Relaxed crystal structures

NiTa2O6 (P42/mnm), relaxed in r2SCAN+U+rVV10:
{"group": "P4_2/mnm", "cell": {"a": 4.715, "c": 9.101}, "sites": [["Ni", "2a", 0, 0, 0], ["Ta", "4e", 0, 0, 0.3316], ["O", "4f", 0.3092, 0.3092, 0], ["O", "8j", 0.2973, 0.2973, 0.3259]]}

Cr2TeO6 (P42/mnm), relaxed in r2SCAN+U+rVV10:
{"group": "P4_2/mnm", "cell": {"a": 4.547, "c": 9.018}, "sites": [["Cr", "4e", 0, 0, 0.3349], ["Te", "2a", 0, 0, 0], ["O", "4f", 0.3004, 0.3004, 0], ["O", "8j", 0.3072, 0.3072, 0.3365]]}

MnTa2O6 (P42/mnm), relaxed in r2SCAN+U+rVV10:
{"group": "P4_2/mnm", "cell": {"a": 4.765, "c": 9.304}, "sites": [["Mn", "2a", 0, 0, 0], ["Ta", "4e", 0, 0, 0.3325], ["O", "4f", 0.3143, 0.3143, 0], ["O", "8j", 0.2932, 0.2932, 0.3186]]}

Al2TeO6 (P42/mnm), relaxed in r2SCAN+U+rVV10:
{"group": "P4_2/mnm", "cell": {"a": 4.444, "c": 8.717}, "sites": [["Al", "4e", 0, 0, 0.3349], ["Te", "2a", 0, 0, 0], ["O", "4f", 0.3067, 0.3067, 0], ["O", "8j", 0.3035, 0.3035, 0.332]]}

Bi2MgO6 (P42/mnm), relaxed in r2SCAN+U+rVV10:
{"group": "P4_2/mnm", "cell": {"a": 4.823, "c": 9.75}, "sites": [["Bi", "4e", 0, 0, 0.3332], ["Mg", "2a", 0, 0, 0], ["O", "4f", 0.3029, 0.3029, 0], ["O", "8j", 0.3075, 0.3075, 0.3346]]}

MgSb2O6 (P42/mnm), relaxed in r2SCAN+U+rVV10:
{"group": "P4_2/mnm", "cell": {"a": 4.653, "c": 9.253}, "sites": [["Sb", "4e", 0, 0, 0.3324], ["Mg", "2a", 0, 0, 0], ["O", "4f", 0.3095, 0.3095, 0], ["O", "8j", 0.3016, 0.3016, 0.3283]]}
